Relaxed structures from a DFT study of CH3N(CH)CH3 adsorbed on Al/Rh-terminated RhAl(110)

They can include metastable forms and reference structures, such as a clean host or a free molecule. Learned potentials proposed many of the starting structures, and made any amorphous part.

A slab (Al32C3H7NRh32), relaxed in rev-vdW-DF2 with the first 32 atoms held:
75
Lattice="10.3569 0 0 -3.4523 9.7646 0 0 0 25" pbc="T T F"
Rh 0.863 1.221 6
Al 3.452 1.221 6
Rh 6.042 1.221 6
Al 8.631 1.221 6
Al 0 3.662 6
Rh 2.589 3.662 6
Al 5.178 3.662 6
Rh 7.768 3.662 6
Rh -0.863 6.103 6
Al 1.726 6.103 6
Rh 4.315 6.103 6
Al 6.905 6.103 6
Al -1.726 8.544 6
Rh 0.863 8.544 6
Al 3.452 8.544 6
Rh 6.042 8.544 6
Al 0 0 8.114
Rh 2.589 0 8.114
Al 5.178 0 8.114
Rh 7.768 0 8.114
Rh -0.863 2.441 8.114
Al 1.726 2.441 8.114
Rh 4.315 2.441 8.114
Al 6.905 2.441 8.114
Al -1.726 4.882 8.114
Rh 0.863 4.882 8.114
Al 3.452 4.882 8.114
Rh 6.042 4.882 8.114
Rh -2.589 7.324 8.114
Al 0 7.324 8.114
Rh 2.589 7.324 8.114
Al 5.179 7.324 8.114
Rh 0.826 1.246 10.204
Al 3.45 1.219 10.246
Rh 6.044 1.22 10.188
Rh 7.804 3.635 10.204
Rh 2.59 3.661 10.185
Al 5.181 3.664 10.246
Rh -0.864 6.103 10.185
Al 1.73 6.109 10.245
Rh 4.314 6.103 10.181
Al 6.903 6.1 10.246
Al -1.724 8.547 10.246
Rh 0.864 8.543 10.182
Al 3.447 8.537 10.248
Rh 6.04 8.546 10.187
Al 8.624 1.212 10.264
Al 0.005 3.67 10.276
Rh 2.589 0.002 12.243
Rh 6.043 4.883 12.243
Rh 4.319 2.441 12.255
Rh 0.88 4.907 12.252
Rh -2.591 7.327 12.255
Rh 2.588 7.322 12.26
Rh 4.305 9.75 12.255
Al 1.756 2.438 12.397
Al 6.886 2.456 12.401
Al 8.618 4.909 12.397
Al 5.173 7.306 12.437
Al -3.431 9.752 12.398
Al 1.712 9.754 12.438
Rh -0.861 2.444 12.457
Al 3.463 4.889 12.454
Al 0.003 7.336 12.454
C -0.723 2.625 14.446
H 8.107 0.515 14.479
H -0.126 3.486 14.78
C 8.378 0.777 15.515
N 9.203 1.98 15.518
H 5.483 9.703 15.964
H 7.46 0.952 16.097
H -0.188 3.329 16.816
C -0.811 2.431 16.872
H -0.263 1.636 17.4
H 8.626 2.654 17.434

A slab (Al32C3H7NRh32), relaxed in rev-vdW-DF2 with the first 32 atoms held:
75
Lattice="10.3569 0 0 -3.4523 9.7646 0 0 0 25" pbc="T T F"
Rh 0.863 1.221 6
Al 3.452 1.221 6
Rh 6.042 1.221 6
Al 8.631 1.221 6
Al 0 3.662 6
Rh 2.589 3.662 6
Al 5.178 3.662 6
Rh 7.768 3.662 6
Rh -0.863 6.103 6
Al 1.726 6.103 6
Rh 4.315 6.103 6
Al 6.905 6.103 6
Al -1.726 8.544 6
Rh 0.863 8.544 6
Al 3.452 8.544 6
Rh 6.042 8.544 6
Al 0 0 8.114
Rh 2.589 0 8.114
Al 5.178 0 8.114
Rh 7.768 0 8.114
Rh -0.863 2.441 8.114
Al 1.726 2.441 8.114
Rh 4.315 2.441 8.114
Al 6.905 2.441 8.114
Al -1.726 4.882 8.114
Rh 0.863 4.882 8.114
Al 3.452 4.882 8.114
Rh 6.042 4.882 8.114
Rh -2.589 7.324 8.114
Al 0 7.324 8.114
Rh 2.589 7.324 8.114
Al 5.179 7.324 8.114
Rh 0.845 1.219 10.206
Al 3.451 1.221 10.231
Rh 6.045 1.204 10.185
Al 0.001 3.66 10.246
Rh 2.581 3.668 10.184
Al 5.173 3.666 10.242
Rh 7.785 3.663 10.186
Rh -0.851 6.095 10.182
Rh 4.307 6.108 10.184
Al 6.904 6.104 10.231
Al -1.723 8.542 10.25
Rh 0.874 8.536 10.182
Al 3.454 8.543 10.246
Rh 6.037 8.562 10.206
Al 8.629 1.222 10.272
Al 1.727 6.102 10.258
Rh 2.627 0.003 12.232
Rh 4.285 2.444 12.243
Rh 6.029 4.91 12.243
Rh 7.777 7.287 12.232
Rh 0.839 4.853 12.262
Rh 2.609 7.356 12.261
Rh 7.799 0.108 12.372
Al 1.692 2.426 12.401
Rh 9.403 2.376 12.373
Al 6.815 2.505 12.366
Al 3.447 4.886 12.423
Al 0.002 7.322 12.4
Al 5.181 7.361 12.401
Al 5.207 0.021 12.476
Al 8.621 4.848 12.476
Al -3.337 9.683 12.649
C 8.844 1.07 13.949
N 9.948 0.29 14.587
H 8.216 1.512 14.745
H 0.803 2.006 14.864
H 5.281 8.34 14.862
C 0.472 1.129 15.433
C 6.001 8.942 15.43
H 1.344 0.537 15.747
H 6.849 8.316 15.741
H -0.086 1.477 16.32
H 5.488 9.349 16.319

A slab (Al32C3H7NRh32), relaxed in rev-vdW-DF2 with the first 32 atoms held:
75
Lattice="10.3569 0 0 -3.4523 9.7646 0 0 0 25" pbc="T T F"
Rh 0.863 1.221 6
Al 3.452 1.221 6
Rh 6.042 1.221 6
Al 8.631 1.221 6
Al 0 3.662 6
Rh 2.589 3.662 6
Al 5.178 3.662 6
Rh 7.768 3.662 6
Rh -0.863 6.103 6
Al 1.726 6.103 6
Rh 4.315 6.103 6
Al 6.905 6.103 6
Al -1.726 8.544 6
Rh 0.863 8.544 6
Al 3.452 8.544 6
Rh 6.042 8.544 6
Al 0 0 8.114
Rh 2.589 0 8.114
Al 5.178 0 8.114
Rh 7.768 0 8.114
Rh -0.863 2.441 8.114
Al 1.726 2.441 8.114
Rh 4.315 2.441 8.114
Al 6.905 2.441 8.114
Al -1.726 4.882 8.114
Rh 0.863 4.882 8.114
Al 3.452 4.882 8.114
Rh 6.042 4.882 8.114
Rh -2.589 7.324 8.114
Al 0 7.324 8.114
Rh 2.589 7.324 8.114
Al 5.179 7.324 8.114
Rh 0.859 1.224 10.175
Al 3.451 1.212 10.232
Rh 6.048 1.224 10.196
Rh 2.594 3.659 10.174
Al 5.183 3.662 10.236
Rh -0.871 6.088 10.211
Al 1.724 6.108 10.24
Rh 4.304 6.115 10.175
Al 6.911 6.103 10.238
Al -1.719 8.546 10.239
Rh 0.864 8.542 10.183
Al 3.447 8.547 10.237
Rh 6.043 8.547 10.179
Al 8.639 1.225 10.256
Al -0.003 3.66 10.26
Rh 7.769 3.651 10.251
Rh 2.599 -0.001 12.247
Rh 4.306 2.435 12.229
Rh 0.905 4.89 12.231
Rh 5.972 4.946 12.218
Rh -2.592 7.349 12.243
Rh 4.308 9.757 12.235
Rh -0.781 2.411 12.303
Rh 2.587 7.334 12.252
Al 0.021 0.012 12.419
Al 1.752 2.424 12.426
Al 3.434 4.89 12.417
Al 0.003 7.329 12.436
Al 5.162 7.355 12.414
Al 1.717 9.761 12.436
Al 6.88 2.445 12.528
Al 8.612 4.93 12.521
C 8.711 3.478 13.936
N 7.428 2.888 14.44
H 6.377 4.726 14.545
H 8.234 0.958 14.738
H -0.945 3.603 14.779
C 6.605 3.861 15.195
C 7.661 1.707 15.304
H 5.663 3.386 15.503
H 6.697 1.276 15.608
H 7.16 4.225 16.079
H 8.236 2.004 16.199

A slab (Al32C3H7NRh32), relaxed in rev-vdW-DF2 with the first 32 atoms held:
75
Lattice="10.3569 0 0 -3.4523 9.7646 0 0 0 25" pbc="T T F"
Rh 0.863 1.221 6
Al 3.452 1.221 6
Rh 6.042 1.221 6
Al 8.631 1.221 6
Al 0 3.662 6
Rh 2.589 3.662 6
Al 5.178 3.662 6
Rh 7.768 3.662 6
Rh -0.863 6.103 6
Al 1.726 6.103 6
Rh 4.315 6.103 6
Al 6.905 6.103 6
Al -1.726 8.544 6
Rh 0.863 8.544 6
Al 3.452 8.544 6
Rh 6.042 8.544 6
Al 0 0 8.114
Rh 2.589 0 8.114
Al 5.178 0 8.114
Rh 7.768 0 8.114
Rh -0.863 2.441 8.114
Al 1.726 2.441 8.114
Rh 4.315 2.441 8.114
Al 6.905 2.441 8.114
Al -1.726 4.882 8.114
Rh 0.863 4.882 8.114
Al 3.452 4.882 8.114
Rh 6.042 4.882 8.114
Rh -2.589 7.324 8.114
Al 0 7.324 8.114
Rh 2.589 7.324 8.114
Al 5.179 7.324 8.114
Rh 0.863 1.222 10.181
Al 3.451 1.217 10.246
Rh 6.043 1.219 10.188
Al 8.636 1.228 10.248
Al -0.004 3.656 10.245
Rh 2.59 3.662 10.185
Al 5.18 3.664 10.246
Rh 7.769 3.662 10.182
Rh -0.863 6.104 10.185
Rh 4.279 6.129 10.203
Al 6.902 6.1 10.246
Al -1.724 8.546 10.246
Rh 0.901 8.519 10.204
Rh 6.04 8.545 10.187
Al 1.72 6.095 10.276
Al 3.459 8.553 10.264
Rh 6.04 4.881 12.243
Rh -0.862 9.763 12.243
Rh 7.778 0.014 12.256
Rh -0.861 2.443 12.26
Rh 4.317 2.437 12.255
Rh 0.845 4.858 12.252
Rh 7.764 7.324 12.255
Al 0.016 0.012 12.437
Al 5.159 0.013 12.403
Al 6.91 2.458 12.439
Al 3.465 4.855 12.397
Al -0.029 7.327 12.397
Al 5.198 7.307 12.395
Al 1.723 2.429 12.454
Al 8.62 4.875 12.454
Rh 2.588 7.32 12.457
C 2.475 7.123 14.446
H 3.945 9.277 14.483
H 1.851 6.282 14.781
N 2.965 7.728 15.517
C 3.849 8.888 15.511
H 4.848 8.604 15.881
H 3.434 9.674 16.159
H 2.021 6.364 16.815
C 2.672 7.242 16.87
H 3.611 6.97 17.378
H 2.177 8.034 17.452

A slab (Al32C3H7NRh32), relaxed in rev-vdW-DF2 with the first 32 atoms held:
75
Lattice="10.3569 0 0 -3.4523 9.7646 0 0 0 25" pbc="T T F"
Rh 0.863 1.221 6
Al 3.452 1.221 6
Rh 6.042 1.221 6
Al 8.631 1.221 6
Al 0 3.662 6
Rh 2.589 3.662 6
Al 5.178 3.662 6
Rh 7.768 3.662 6
Rh -0.863 6.103 6
Al 1.726 6.103 6
Rh 4.315 6.103 6
Al 6.905 6.103 6
Al -1.726 8.544 6
Rh 0.863 8.544 6
Al 3.452 8.544 6
Rh 6.042 8.544 6
Al 0 0 8.114
Rh 2.589 0 8.114
Al 5.178 0 8.114
Rh 7.768 0 8.114
Rh -0.863 2.441 8.114
Al 1.726 2.441 8.114
Rh 4.315 2.441 8.114
Al 6.905 2.441 8.114
Al -1.726 4.882 8.114
Rh 0.863 4.882 8.114
Al 3.452 4.882 8.114
Rh 6.042 4.882 8.114
Rh -2.589 7.324 8.114
Al 0 7.324 8.114
Rh 2.589 7.324 8.114
Al 5.179 7.324 8.114
Rh 0.86 1.223 10.181
Al 3.452 1.218 10.246
Rh 6.042 1.221 10.188
Rh 2.587 3.662 10.184
Al 5.18 3.664 10.247
Rh 7.769 3.661 10.185
Rh -0.865 6.101 10.184
Rh 4.284 6.124 10.199
Al 6.902 6.1 10.244
Al -1.724 8.547 10.244
Rh 0.901 8.519 10.204
Rh 6.04 8.548 10.181
Al 8.63 1.223 10.254
Al -0.002 3.66 10.253
Al 1.721 6.096 10.274
Al 3.454 8.55 10.275
Rh 2.59 0.002 12.242
Rh 6.029 4.894 12.244
Rh 7.772 0.005 12.268
Rh 4.314 2.441 12.255
Rh 9.492 2.442 12.261
Rh 0.852 4.875 12.266
Rh -2.589 7.325 12.251
Al 0.011 0.009 12.443
Al 5.169 0.021 12.415
Al 1.721 2.431 12.444
Al 6.904 2.459 12.445
Al 3.454 4.856 12.384
Al 8.615 4.877 12.45
Al -0.026 7.324 12.383
Al 5.206 7.333 12.368
Rh 2.553 7.341 12.486
C 2.949 6.986 14.42
H 3.917 6.528 14.686
H 0.843 8.582 14.92
H 0.172 6.962 15.262
N 2.257 7.149 15.539
C 0.914 7.713 15.588
H 0.685 8.022 16.615
H 3.754 6.223 16.691
C 2.757 6.656 16.826
H 2.077 5.883 17.217
H 2.808 7.481 17.552
